Relaxed surfaces of BaGa12O19 (P63mc)

Miller indices refer to the conventional cell with roughly a = 5.9 Å, c = 23.3 Å. A slab's termination, or an adsorbate's site, needn't be the most stable one. Unless it was free, the lattice is the bulk crystal's, which may come from another functional.

A (10-10) slab (6 Ba, 72 Ga and 114 O atoms), relaxed in r2SCAN:
192
Lattice="5.8084 0 0 0 23.0045 0 0 0 32.5674" pbc="T T F"
Ba 2.904 0.075 7.762
O 0 0.062 8.043
O 1.439 2.475 8.536
O 4.369 2.475 8.536
O 1.455 20.677 8.479
O 4.354 20.677 8.479
Ga 0 21.603 9.218
Ga 0 1.477 9.284
Ga 2.904 3.019 9.343
Ga 2.904 20.174 9.334
O 0 15.748 9.615
O 0 7.218 9.661
O 2.904 15.668 9.839
Ga 0 5.409 9.886
O 2.904 7.338 9.857
Ga 0 17.553 9.865
O 1.354 0.098 10.304
O 4.455 0.098 10.304
O 1.577 4.733 10.405
O 4.232 4.733 10.405
O 1.551 18.272 10.365
O 4.258 18.272 10.365
Ga 1.419 14.727 10.55
Ga 4.39 14.727 10.55
Ga 1.42 8.284 10.568
Ga 4.388 8.284 10.568
O 0 13.679 11.147
Ga 2.904 17.166 11.131
O 2.904 20.549 11.148
O 0 20.576 11.116
Ga 2.904 0.335 11.165
O 2.904 2.433 11.183
O 0 2.502 11.17
Ga 2.904 5.878 11.18
O 0 9.328 11.152
O 2.904 9.51 11.204
O 2.904 13.503 11.2
Ga 2.904 11.505 11.622
Ga 1.436 19.705 11.941
Ga 4.372 19.705 11.941
Ga 1.433 3.348 11.999
Ga 4.375 3.348 11.999
O 1.547 7.078 12.131
O 4.261 7.078 12.131
O 1.541 15.949 12.101
O 4.268 15.949 12.101
O 1.304 11.504 12.424
O 4.505 11.504 12.424
Ba 0 22.979 12.65
O 2.904 4.666 12.747
O 2.904 18.354 12.711
O 0 4.613 12.885
O 0 18.448 12.856
O 2.904 0.065 13.005
Ga 0 6.466 13.04
Ga 0 12.867 13.029
Ga 2.904 14.747 13.039
Ga 0 16.592 13.004
Ga 2.904 8.274 13.085
Ga 0 10.159 13.052
O 1.444 20.631 13.619
O 4.365 20.631 13.619
O 1.44 2.433 13.663
O 4.368 2.433 13.663
O 1.47 13.844 13.847
O 4.338 13.844 13.847
O 1.466 9.183 13.875
O 4.342 9.183 13.875
Ga 2.904 21.629 14.428
Ga 2.904 1.422 14.47
Ga 0 3.312 14.497
Ga 2.904 17.885 14.52
Ga 0 19.762 14.467
Ga 2.904 5.148 14.571
O 0 11.542 14.631
O 2.904 15.982 14.64
O 2.904 7.045 14.678
O 0 6.996 14.806
O 0 16.02 14.776
Ba 2.904 11.497 14.854
O 1.594 0.046 15.238
O 4.215 0.046 15.238
O 1.357 18.434 15.426
O 4.452 18.434 15.426
O 1.346 4.584 15.469
O 4.462 4.584 15.469
Ga 1.473 14.776 15.517
Ga 4.335 14.776 15.517
Ga 1.462 8.277 15.573
Ga 4.347 8.277 15.573
Ga 0 0.246 16.113
O 0 2.334 16.191
O 2.904 2.362 16.227
O 0 20.649 16.158
O 2.904 20.687 16.184
Ga 0 5.776 16.309
O 2.904 13.864 16.341
Ga 0 17.278 16.259
O 0 9.147 16.409
O 2.904 9.185 16.383
O 0 13.836 16.376
Ga 0 11.748 16.454
Ga 1.462 19.78 16.995
Ga 4.347 19.78 16.995
Ga 1.473 3.273 17.05
Ga 4.335 3.273 17.05
O 1.357 6.932 17.142
O 4.452 6.932 17.142
O 1.346 16.086 17.098
O 4.462 16.086 17.098
O 1.594 11.548 17.329
O 4.215 11.548 17.329
Ba 2.904 22.999 17.714
O 0 4.518 17.791
O 0 18.498 17.761
O 0 0.04 17.937
O 2.904 4.48 17.928
O 2.904 18.547 17.89
Ga 2.904 6.383 18.047
Ga 2.904 16.65 17.996
Ga 0 8.26 18.1
Ga 2.904 10.127 18.139
Ga 2.904 12.924 18.098
Ga 0 14.814 18.07
O 1.47 2.342 18.72
O 4.338 2.342 18.72
O 1.466 20.685 18.692
O 4.342 20.685 18.692
O 1.444 9.129 18.948
O 4.365 9.129 18.948
O 1.44 13.936 18.904
O 4.368 13.936 18.904
Ga 0 1.365 19.538
Ga 2.904 3.245 19.528
Ga 0 17.968 19.527
Ga 2.904 19.777 19.483
Ga 0 21.661 19.516
Ga 0 5.089 19.563
O 2.904 11.567 19.563
O 0 6.946 19.711
O 0 16.116 19.682
O 2.904 16.168 19.82
O 2.904 6.852 19.856
Ba 0 11.477 19.918
O 1.304 0.002 20.144
O 4.505 0.002 20.144
O 1.547 18.58 20.436
O 4.261 18.58 20.436
O 1.541 4.447 20.466
O 4.268 4.447 20.466
Ga 1.436 8.203 20.626
Ga 4.372 8.203 20.626
Ga 1.433 14.85 20.568
Ga 4.375 14.85 20.568
Ga 2.904 0.002 20.945
O 2.904 2.001 21.367
O 0 2.177 21.42
Ga 2.904 5.664 21.436
O 2.904 9.047 21.419
Ga 2.904 11.837 21.402
O 2.904 13.935 21.384
O 0 14.004 21.397
Ga 2.904 17.38 21.388
O 0 20.831 21.415
O 2.904 21.012 21.363
O 0 9.074 21.451
Ga 1.419 3.225 22.017
Ga 4.39 3.225 22.017
Ga 1.42 19.786 22
Ga 4.388 19.786 22
O 1.551 6.77 22.202
O 4.258 6.77 22.202
O 1.577 16.235 22.163
O 4.232 16.235 22.163
O 1.354 11.6 22.264
O 4.455 11.6 22.264
O 2.904 4.165 22.729
Ga 0 6.051 22.703
Ga 0 16.911 22.682
O 2.904 18.84 22.71
O 0 18.72 22.906
O 0 4.246 22.953
Ga 2.904 8.671 23.234
Ga 2.904 14.521 23.225
Ga 0 10.101 23.35
Ga 0 12.979 23.283
O 1.439 13.978 24.032
O 4.369 13.978 24.032
O 1.455 9.175 24.088
O 4.354 9.175 24.088
O 0 11.564 24.524
Ba 2.904 11.577 24.806

A (10-13) slab (6 Ba, 72 Ga and 114 O atoms), relaxed in r2SCAN with the first 68 atoms held:
192
Lattice="5.8084 0 0 2.9042 27.5124 0 0 0 28.418" pbc="T T F"
Ga 1.459 1.857 12.106
Ga 4.349 1.857 12.106
O 2.904 24.955 12.081
O 5.808 24.845 12.151
Ga 5.808 13.129 12.487
Ga 5.808 7.122 12.557
Ga 5.808 19.444 12.619
O 4.261 27.376 12.743
O 7.356 27.376 12.743
Ga 5.808 22.917 12.864
O 5.808 5.141 13.078
Ba 2.904 5.01 13.177
Ga 5.808 26.425 13.188
O 5.808 2.131 13.294
O 2.904 2.171 13.292
O 4.336 15.921 13.302
O 7.28 15.921 13.302
O 1.555 10.246 13.533
O 4.254 10.246 13.533
Ga 2.904 11.688 13.547
O 1.548 13.099 13.536
O 4.261 13.099 13.536
Ga 2.904 14.696 13.505
Ga 2.904 8.676 13.604
O 1.476 7.45 13.791
O 4.332 7.45 13.791
O 2.904 21.198 13.803
O 5.808 21.18 13.757
Ba 2.904 18.306 13.878
Ga 2.904 24.457 13.902
O 5.808 18.268 14.037
Ga 5.808 0.47 14.22
O 4.459 23.478 14.333
O 7.158 23.478 14.333
Ga 5.808 16.245 14.531
Ga 5.808 10.241 14.603
Ga 5.808 4.308 14.722
O 2.904 26.033 14.936
Ga 4.336 21.518 14.996
Ga 7.281 21.518 14.996
O 5.808 25.905 14.984
Ga 2.904 2.029 15.232
O 1.432 0.773 15.424
O 4.376 0.773 15.424
O 1.586 3.634 15.375
O 4.222 3.634 15.375
O 2.904 14.508 15.397
O 5.808 14.523 15.434
O 2.904 11.81 15.5
O 5.808 11.817 15.637
Ga 1.445 13.309 15.618
Ga 4.364 13.309 15.618
Ga 5.808 24.064 15.65
Ga 1.472 7.315 15.678
Ga 4.336 7.315 15.678
O 2.904 8.789 15.656
O 5.808 8.769 15.785
O 5.808 6.044 15.86
O 2.904 6.093 15.859
O 4.49 17.015 15.946
O 7.127 17.015 15.946
O 4.332 19.842 15.871
O 7.285 19.842 15.871
Ga 5.808 18.579 16.062
O 5.808 22.196 16.287
Ga 4.349 26.61 16.312
Ga 7.268 26.61 16.312
O 2.904 22.086 16.357
O 2.97 27.102 7.677
O 1.056 2.258 8.132
Ga 2.906 22.278 8.251
Ga 5.633 1.094 8.723
O 3.774 1.348 8.651
Ga 1.006 3.887 8.786
O 2.883 7.519 8.824
Ga 3.018 25.781 8.802
O 2.763 4.525 8.921
Ga 2.903 16.935 9.022
O 4.222 18.43 8.98
O 7.394 18.431 8.98
O 5.564 5.055 9.084
Ba 5.777 7.568 9.065
O 4.51 15.85 9.16
O 7.105 15.851 9.161
O 4.498 12.959 9.262
O 7.11 12.958 9.263
Ga 5.806 14.396 9.319
Ga 5.808 17.462 9.322
Ga 2.889 9.19 9.485
O 1.322 10.123 9.527
O 4.46 10.12 9.526
Ga 5.801 11.549 9.453
O 2.985 24.048 9.454
O 5.875 23.772 9.605
Ba 5.82 21.119 9.731
Ga 5.957 27.388 9.722
Ga 3.175 2.855 9.77
O 2.91 21.077 9.773
O 4.442 26.26 10.02
Ga 2.891 6.076 10.052
O 7.38 26.193 10.07
Ga 2.9 13.028 10.27
Ga 2.905 19.207 10.292
O 5.768 1.014 10.685
Ga 4.488 24.278 10.752
Ga 7.248 24.268 10.771
O 2.837 1.259 10.907
O 1.387 3.431 10.893
O 1.311 6.277 11.043
O 2.904 17.188 11.009
O 4.342 3.449 11.088
Ga 5.739 4.779 11.097
O 4.406 6.285 11.101
O 5.807 17.241 11.198
O 5.807 14.554 11.269
O 5.803 11.535 11.443
O 2.903 14.589 11.373
Ga 4.378 16 11.439
Ga 7.237 16.001 11.438
O 2.895 8.949 11.499
O 2.9 11.562 11.517
Ga 2.918 26.819 11.519
O 5.801 8.818 11.617
Ga 1.381 10.126 11.574
Ga 4.412 10.126 11.571
O 4.392 22.584 11.632
O 7.252 22.578 11.647
O 4.246 19.787 11.662
O 7.37 19.783 11.659
Ga 2.916 21.399 11.917
Ga 2.906 10.34 16.702
Ga 2.883 4.376 16.831
Ga 2.914 16.68 16.842
O 7.198 24.636 16.774
O 4.41 24.502 17.049
Ga 2.912 20.146 17.055
O 2.865 2.475 17.286
Ga 2.752 23.676 17.374
O 5.814 26.867 17.424
O 2.93 26.958 17.45
Ba 5.79 2.314 17.514
O 7.19 13.181 17.495
O 4.476 10.376 17.647
O 4.343 13.19 17.556
O 1.387 7.534 17.706
O 4.425 7.535 17.708
O 1.345 10.385 17.654
Ga 5.818 8.863 17.845
Ga 5.777 11.931 17.757
Ga 5.789 5.931 17.875
O 2.938 18.401 17.896
O 1.412 4.713 17.982
O 4.355 4.708 17.981
O 5.867 18.523 18.103
Ga 5.857 21.649 18.062
O 2.991 15.548 18.255
O 7.41 20.719 18.444
O 4.339 20.674 18.469
Ba 5.857 15.506 18.605
Ga 2.818 13.352 18.728
Ga 2.902 7.5 18.93
Ga 4.874 24.261 19.018
Ga 2.886 2.091 19.142
O 3.22 23.164 19.125
Ga 7.374 18.747 19.24
Ga 4.34 18.77 19.21
O 6.097 22.992 19.206
O 4.336 0.984 19.344
Ga 6.028 26.96 19.323
Ga 3.044 27.045 19.389
O 1.585 0.793 19.478
O 5.821 11.736 19.628
Ga 2.957 21.42 19.584
O 5.826 9.219 19.717
Ga 4.355 10.443 19.676
Ga 1.489 10.467 19.667
O 2.946 11.69 19.678
O 5.786 6.106 19.779
O 2.912 9.161 19.779
O 4.557 25.812 19.788
Ga 1.433 4.791 19.931
Ga 4.323 4.778 19.928
O 7.473 25.969 19.872
O 2.887 6.096 20.077
Ga 2.974 16.252 20.125
O 2.866 3.563 20.211
O 1.873 14.126 20.152
O 4.481 17.245 20.153
O 7.255 17.195 20.151
O 5.783 3.704 20.341
O 2.923 19.734 20.351
O 3.184 14.56 20.775
